Relaxed structures: Ta3Rh on amorphous SiO2

The learned potential PET-MAD made the oxide and the electrode by melting and quenching. DFT then relaxed the atoms toward forces of 0.1 eV/Å.

A periodic stack of oxide and electrode (O68Rh18Si34Ta53), relaxed in r2SCAN:
173
Lattice="10.5 0 0 0 10.5 0 0 0 24.7656" pbc="T T T"
Si 3.279 5.886 0.229
O 2.394 4.515 0.355
Si 6.01 4.858 0.378
O 8.631 2.771 0.712
O 4.891 9.556 0.654
Si 3.606 0.075 0.766
O 4.74 5.686 0.866
O 7.477 9.748 0.942
Si 10.333 7.045 1.027
O 2.281 9.687 1.008
O 2.645 7.063 1.101
O 8.713 7.051 1.159
O 0.231 5.498 1.26
O 7.141 4.852 1.529
Si 1.297 4.325 1.551
O 0.487 2.902 1.703
O 3.694 1.21 1.921
Si 2.159 8.359 1.911
Si 9.471 2.317 2.036
O 0.569 8.019 2.124
O 9.351 0.669 2.166
Si 7.867 6.122 2.19
Si 7.903 10.405 2.382
O 6.943 1.095 2.882
O 2.165 4.537 2.918
O 6.687 6.998 2.853
O 3.13 8.697 3.152
O 8.948 5.677 3.304
Si 3.976 1.749 3.423
O 8.842 2.901 3.425
O 5.183 2.881 3.491
O 7.739 9.276 3.562
Si 6.866 8 4.101
Si 6.167 1.715 4.164
O 2.651 2.283 4.184
Si 1.955 3.737 4.31
O 4.842 0.7 4.355
O 0.394 3.64 4.508
Si 3.677 8.282 4.626
O 5.352 8.24 4.671
Si 9.205 6.038 4.849
O 2.978 6.832 4.862
Si 9.438 3.081 4.974
O 0.271 6.401 5.091
O 7.997 7.198 5.097
O 6.989 2.079 5.493
O 2.41 4.596 5.634
O 8.822 4.619 5.658
O 2.963 9.235 5.717
Si 1.788 6.249 5.857
Rh 10.371 1.395 6.299
Rh 8.135 7.897 7.191
Rh 2.368 1.644 7.338
Ta 1.85 8.975 7.323
Ta 7.618 2.061 7.429
Ta 9.243 10.104 7.499
Ta 2.85 4.358 7.814
Rh 4.991 1.835 7.877
Ta 8.52 4.708 7.955
Rh 1.708 6.574 8.153
Ta 0.025 2.801 8.357
Ta 4.264 7.377 8.506
Ta 6.581 9.667 8.477
Ta 3.761 10.233 8.939
Ta 5.784 4.015 8.993
Ta 1.073 0.232 9.187
Ta 6.996 6.889 9.189
Ta 9.859 7.922 9.233
Rh 8.849 0.612 9.738
Ta 3.085 2.624 9.742
Ta 6.198 1.187 10.186
Ta 0.726 4.93 10.164
Ta 8.324 3.324 10.361
Ta 2.229 8.212 10.402
Ta 3.777 5.528 10.533
Ta 5.164 8.841 10.843
Rh 8.659 5.862 10.884
Ta 0.333 2.066 11.081
Ta 7.919 8.887 11.277
Ta 3.108 0.606 11.636
Rh 0.078 9.997 11.609
Ta 5.391 3.191 11.766
Ta 6.267 6.269 11.853
Ta 10.332 7.36 12.025
Ta 2.373 3.452 12.234
Ta 8.199 1.551 12.631
Rh 5.656 0.452 12.711
Rh 1.901 6.07 12.703
Rh 4.044 7.607 12.723
Ta 10.055 4.222 12.923
Rh 7.519 4.318 13.077
Ta 1.714 8.865 13.425
Ta 4.29 4.887 13.602
Rh 8.361 6.784 13.551
Ta 1.099 1.245 13.759
Ta 6.209 8.552 13.752
Ta 9.205 9.662 13.887
Ta 3.99 2.117 14.225
Ta 1.604 4.165 14.896
Ta 0.317 7.059 14.951
Ta 3.627 10.056 15.025
Ta 6.764 0.414 15.131
Ta 6.495 3.283 15.086
Ta 9.441 2.101 15.235
Rh 6.026 6.085 15.181
Ta 3.275 6.814 15.213
Ta 9.107 5.05 15.665
Ta 0.439 9.969 15.926
Ta 8.196 8.04 15.967
Ta 2.072 1.819 16.42
Ta 3.973 4.058 16.403
Ta 5.506 8.595 16.649
Rh 8.613 0.04 16.853
Ta 4.935 1.342 16.862
Rh 7.881 3.186 17.09
Ta 2.594 8.538 17.134
Rh 0.134 3.454 17.188
Ta 1.505 5.722 17.319
Ta 6.87 5.865 17.41
Rh 0.024 7.887 17.412
Ta 4.286 6.453 17.871
O 6.511 0.414 18.822
Si 6.012 9.27 19.2
O 8.864 1.457 19.287
O 5.961 6.152 19.28
O 1.304 1.589 19.368
O 4.052 2.213 19.798
O 0.976 5.56 19.795
Si 7.356 1.276 19.916
Si 10.28 1.736 20.032
O 6.624 2.712 20.099
O 7.226 8.677 20.319
Si 2.577 1.883 20.396
O 10.145 3.283 20.576
O 5.15 9.702 20.657
Si 5.162 2.947 20.765
Si 0.888 4.258 20.895
O 4.889 4.523 20.941
Si 5.891 5.806 20.854
O 2.697 7.089 21.038
O 2.159 3.293 21.105
Si 1.17 6.607 21.128
O 10.318 0.652 21.204
O 7.343 0.527 21.365
O 2.747 0.681 21.434
O 7.349 5.375 21.422
Si 6.549 9.58 21.536
O 0.239 7.827 21.609
O 5.197 7.026 21.696
O 0.861 5.325 22.126
O 5.05 2.284 22.243
Si 3.724 7.402 22.269
O 3.431 8.923 22.744
Si 10.258 0.359 22.778
Si 2.734 10.39 22.836
Si 7.972 5.581 22.913
O 8.583 7.059 22.881
Si 9.846 8.024 22.983
O 9.31 9.563 23.046
O 7.447 2.725 23.071
O 6.438 9.243 23.142
O 1.181 10.294 23.255
O 9.094 4.495 23.434
O 9.882 1.784 23.458
O 3.393 6.365 23.459
Si 5.965 2.347 23.571
Si 8.82 2.939 23.882
O 6.688 5.602 23.883
O 3.43 0.726 24.044
O 0.192 7.598 24.3
O 6.123 0.996 24.375
Si 6.274 9.93 24.631
O 5.465 3.423 24.66

A periodic stack of oxide and electrode (O68Rh18Si34Ta53), relaxed in r2SCAN:
173
Lattice="10.5 0 0 0 10.5 0 0 0 26.9345" pbc="T T T"
O 2.418 7.593 0.088
O 7.058 7.642 0.174
O 5.66 5.37 0.427
Si 3.585 8.518 0.752
Si 5.387 3.851 0.907
O 7.553 10.123 0.968
O 6.864 3.193 1.079
O 9.555 3.942 1.095
Si 6.104 6.764 1.126
Si 0.467 4.739 1.247
O 4.74 7.589 1.414
O 1.751 3.781 1.527
Si 8.297 3.245 1.853
O 3.099 9.513 1.932
O 8.737 1.718 2.12
O 4.426 3.875 2.223
Si 8.103 0.248 2.339
O 2.999 1.659 2.423
Si 2.934 3.27 2.516
O 0.325 5.795 2.461
O 6.973 6.425 2.464
O 9.212 9.751 2.943
Si 2.735 0.172 2.995
O 8.01 4.075 3.225
O 1.171 0.004 3.313
O 6.892 0.381 3.415
Si 7.631 5.579 3.685
Si 0.076 6.454 3.904
O 0.419 8.024 3.879
Si 10.499 9.575 3.898
O 2.587 3.788 4.006
O 8.993 6.254 4.275
O 3.582 0.042 4.382
O 5.16 7.911 4.705
O 6.462 5.492 4.827
O 1.147 5.808 4.943
Si 7.014 0.585 5.02
Si 2.435 4.853 5.202
O 8.375 1.396 5.35
O 3.834 5.693 5.387
Si 5.263 6.413 5.383
O 10.19 10.034 5.413
O 5.632 1.321 5.504
O 6.999 9.595 5.733
Si 4.166 0.64 5.763
O 0.575 1.968 5.926
Si 9.798 0.962 6.104
Si 5.717 8.683 6.057
O 3.169 1.599 6.559
O 2.17 4.049 6.571
O 4.55 9.723 6.654
O 5.846 7.179 6.813
Si 1.734 2.469 7.045
O 9.411 0.8 7.636
Ta 6.893 3.513 8.167
Ta 1.842 7.886 8.386
Ta 9.365 4.995 8.793
Ta 6.585 6.369 8.937
Ta 4.412 9.781 8.946
Ta 2.139 5.148 8.978
Rh 9.505 8.096 9.107
Ta 9.247 1.977 9.16
Ta 3.82 1.913 9.321
Rh 1.274 2.716 9.269
Ta 4.758 4.383 9.928
Ta 6.553 1.344 10.052
Ta 1.797 9.786 10.129
Ta 3.951 7.434 10.408
Ta 6.519 8.806 10.432
Ta 7.558 4.043 10.618
Ta 0.943 7.079 10.679
Ta 9.082 9.944 10.799
Ta 8.599 6.708 10.964
Ta 10.425 4.272 11.1
Ta 0.543 1.427 11.471
Rh 4.278 10.486 11.463
Rh 2.797 2.717 11.568
Ta 2.744 5.24 11.899
Ta 5.981 5.949 11.904
Rh 8.636 2.143 12.187
Ta 5.504 2.752 12.241
Rh 0.242 8.982 12.571
Ta 6.963 0.275 12.729
Ta 2.701 8.726 12.777
Rh 10.28 6.186 12.972
Rh 7.969 8.24 12.991
Ta 5.442 8.605 13.164
Rh 2.05 0.794 13.35
Ta 8.185 4.44 13.354
Ta 0.582 3.423 13.747
Rh 4.161 6.55 13.722
Ta 9.656 0.341 14.049
Ta 4.5 0.67 14.24
Ta 3.239 3.519 14.204
Rh 5.65 4.439 14.347
Ta 1.763 6.159 14.495
Rh 7 2.102 14.646
Ta 9.697 8.122 14.962
Ta 6.721 6.983 15.192
Rh 1.48 9.297 15.177
Ta 9.689 5.466 15.608
Ta 3.901 8.556 15.619
Ta 7.243 9.702 15.716
Ta 1.707 1.31 15.893
Ta 9.475 2.509 15.858
Ta 7.206 4.365 16.315
Ta 4.037 5.79 16.272
Ta 4.618 2.932 16.553
Ta 1.556 4.065 16.599
Rh 4.369 0.308 16.89
Ta 1.277 6.981 17.026
Ta 9.958 10.136 17.005
Ta 7.508 1.562 17.391
Ta 8.521 7.347 17.549
Ta 5.793 8.425 17.812
Ta 9.339 4.34 18.002
Rh 6.023 5.902 17.99
Ta 2.313 9.838 18.169
Ta 0.185 1.982 18.305
Rh 2.938 2.296 18.349
Rh 3.451 7.482 18.44
Rh 5.837 3.265 18.715
Ta 3.566 4.743 18.666
Si 0.167 8.371 18.849
Ta 5.602 0.679 18.965
Ta 8.091 9.799 19.06
O 8.938 5.96 19.244
O 2.336 0.405 19.922
O 0.101 7.694 20.415
O 0.771 2.435 20.561
Si 9.723 6.359 20.611
O 8.799 9.846 20.916
O 0.187 5.075 20.968
Si 1.685 1.157 21.176
Si 0.119 3.592 21.565
O 9.113 3.131 21.797
O 8.639 6.566 21.774
O 0.638 0.238 21.985
O 2.769 1.899 22.161
Si 9.626 10.171 22.247
O 6.668 2.585 22.443
O 3.62 7.136 22.538
O 6.426 7.721 22.701
Si 8.242 2.285 22.859
O 3.371 4.517 22.884
O 0.942 3.517 22.965
Si 7.608 6.625 22.987
O 8.787 0.816 23.065
O 6.845 5.216 23.131
Si 2.509 3.157 23.176
Si 4.941 7.734 23.339
O 9.767 8.982 23.326
Si 6.653 3.723 23.651
Si 3.471 5.936 23.679
O 4.593 9.204 23.9
O 8.077 3.147 24.265
O 8.442 6.997 24.335
O 4.822 6.51 24.461
O 5.366 3.593 24.575
O 2.878 2.732 24.696
Si 9.542 8.152 24.682
O 2.338 5.94 24.822
O 4.815 1.042 25.048
O 0.46 7.597 25.186
Si 4.372 2.55 25.299
Si 5.018 9.972 25.253
O 6.575 9.692 25.513
O 9.001 9.014 25.948
Si 1.514 6.699 25.994
O 4.166 9.457 26.514
Si 7.556 9.112 26.645
O 4.479 2.958 26.845
O 0.736 5.566 26.833

A periodic stack of oxide and electrode (O68Rh18Si34Ta53), relaxed in r2SCAN:
173
Lattice="10.5 0 0 0 10.5 0 0 0 27.6703" pbc="T T T"
O 4.843 1.546 0.131
Si 9.307 7.61 1.036
O 7.838 8.283 1.203
Si 6.318 8.832 1.195
O 3.047 0.244 1.336
O 10.346 8.744 1.521
Si 5.442 1.337 1.618
O 6.182 10.399 1.71
O 9.756 6.266 1.849
O 6.2 2.698 2.171
O 5.577 7.824 2.203
O 0.894 0.488 2.328
O 1.924 5.95 2.647
Si 10.425 9.801 2.72
Si 2.46 0.83 2.803
O 4.223 1.701 2.801
O 4.088 4.422 2.896
Si 0.334 5.715 2.934
O 8.937 10.328 3.149
Si 5.002 3.147 3.233
O 0.163 4.138 3.175
O 1.923 2.184 3.667
Si 3.131 5.524 3.665
Si 5.503 7.411 3.733
O 3.022 10.202 3.878
O 4.035 6.822 3.983
O 0.528 9.159 4.092
O 9.648 2.1 4.199
Si 0.551 2.929 4.196
O 6.631 6.348 4.269
O 0.01 6.524 4.294
Si 8.8 0.772 4.466
O 5.746 8.737 4.644
O 5.512 3.239 4.735
O 7.224 0.948 4.796
O 2.593 4.99 5.072
Si 3.318 10.247 5.46
O 4.543 0.83 5.617
Si 0.398 9.656 5.62
O 9.551 0.053 5.746
O 0.784 3.403 5.73
Si 7.104 6.197 5.831
Si 10.206 6.716 5.83
Si 6.13 0.866 5.994
O 8.63 6.615 6.046
O 1.801 10.342 6.116
Si 5.817 3.593 6.304
O 7.016 4.67 6.294
Si 5.535 8.658 6.266
O 0.05 8.243 6.387
O 3.924 8.984 6.367
Si 1.796 4.506 6.482
O 6.134 7.219 6.7
O 0.689 5.824 6.754
O 6.419 9.953 6.813
O 6.387 2.169 6.929
O 4.571 4.112 7.079
Ta 10.414 8.305 8.598
Ta 3.434 4.212 8.705
Ta 8.11 9.74 8.704
Ta 1.869 6.527 8.752
Ta 2.531 9.321 8.803
Rh 7.093 7.321 9.191
Rh 2.872 1.815 9.326
Ta 8.692 2.493 9.264
Ta 5.478 1.302 9.766
Ta 0.244 0.381 9.898
Ta 0.774 3.634 9.88
Ta 8.261 5.156 10.045
Ta 4.299 7.268 10.024
Rh 5.466 4.932 10.352
Rh 5.772 9.425 10.36
Rh 10.497 6.148 10.651
Ta 8.986 8.35 10.914
Ta 8.056 0.566 11.015
Ta 1.639 8.276 11.172
Ta 3.104 0.062 11.258
Ta 2.488 5.477 11.394
Ta 4.04 2.914 11.574
Rh 6.571 7.193 11.712
Ta 6.86 3.218 11.847
Rh 1.604 2.14 11.932
Ta 9.575 2.776 11.87
Ta 5.688 0.697 12.476
Ta 10.405 10.369 12.52
Rh 0.398 4.621 12.841
Ta 8.337 5.656 12.766
Ta 5.067 5.466 12.873
Ta 4.504 8.626 12.915
Ta 0.05 7.398 13.29
Ta 7.757 8.995 13.277
Rh 2.865 3.881 13.671
Rh 2.735 6.762 13.75
Ta 8.175 1.486 13.892
Rh 1.935 9.315 13.961
Ta 3.411 0.813 14.155
Ta 5.377 2.804 14.378
Ta 0.644 2.069 14.512
Rh 6.845 4.833 14.727
Rh 6.031 7.366 14.668
Ta 9.948 9.73 15.042
Ta 6.232 10.342 15.062
Ta 1.079 4.979 15.331
Ta 8.935 6.903 15.419
Ta 9.02 3.856 15.593
Ta 4.11 5.614 15.651
Ta 4.016 8.793 15.89
Ta 2.994 2.937 16.121
Ta 1.332 7.648 16.076
Rh 6.836 2.695 16.601
Rh 7.62 8.89 16.617
Ta 1.744 0.197 16.679
Ta 8.994 0.992 16.88
Ta 4.814 1.006 16.963
Ta 7.006 5.944 17.113
Ta 0.513 2.885 17.248
Ta 10.092 5.794 17.671
Rh 4.227 7.03 17.821
Ta 9.961 8.829 17.795
Ta 5.029 4.028 17.851
Ta 2.338 5.061 17.906
Ta 8.492 3.451 18.338
Ta 6.055 8.834 18.472
Rh 3.729 9.836 18.48
Ta 2.847 2.035 18.689
Ta 1.963 8.001 18.716
Ta 0.332 0.712 19.022
Rh 0.334 4.014 19.502
O 7.023 9.268 20.105
Si 10.395 8.734 20.338
O 1.463 8.127 20.979
O 0.015 10.34 21.064
O 6.744 6.962 21.163
O 9.194 8.124 21.294
Si 7.586 8.367 21.307
O 2.365 5.758 21.7
O 4.108 7.647 21.679
O 4.934 5.122 21.816
Si 5.407 6.671 22.008
Si 2.512 7.36 21.973
O 0.641 2.029 22.265
O 2.949 3.326 22.388
Si 0.198 0.493 22.522
Si 3.478 4.843 22.466
O 7.224 8.971 22.787
Si 1.584 2.966 23.185
O 1.221 10.194 23.541
O 9.451 0.328 23.594
O 0.78 4.309 23.632
O 5.809 6.936 23.567
O 2.251 7.565 23.575
O 3.59 5.37 24.016
Si 6.636 8.226 24.096
O 2.003 2.199 24.537
Si 0.02 10.164 24.687
Si 2.86 6.622 24.774
O 5.616 9.184 24.918
O 9.724 5.906 25.015
Si 0.5 4.904 25.128
O 7.8 7.713 25.1
O 10.215 8.67 25.18
O 1.695 5.888 25.641
Si 9.297 7.378 25.578
O 3.756 7.521 25.786
O 0.262 0.755 25.881
Si 1.19 2.11 25.934
O 0.402 3.551 26.082
Si 4.616 8.858 26.151
O 3.602 10.098 26.46
O 2.292 1.88 27.087
O 9.441 7.24 27.165
O 5.574 8.662 27.449
Si 3.402 0.795 27.536
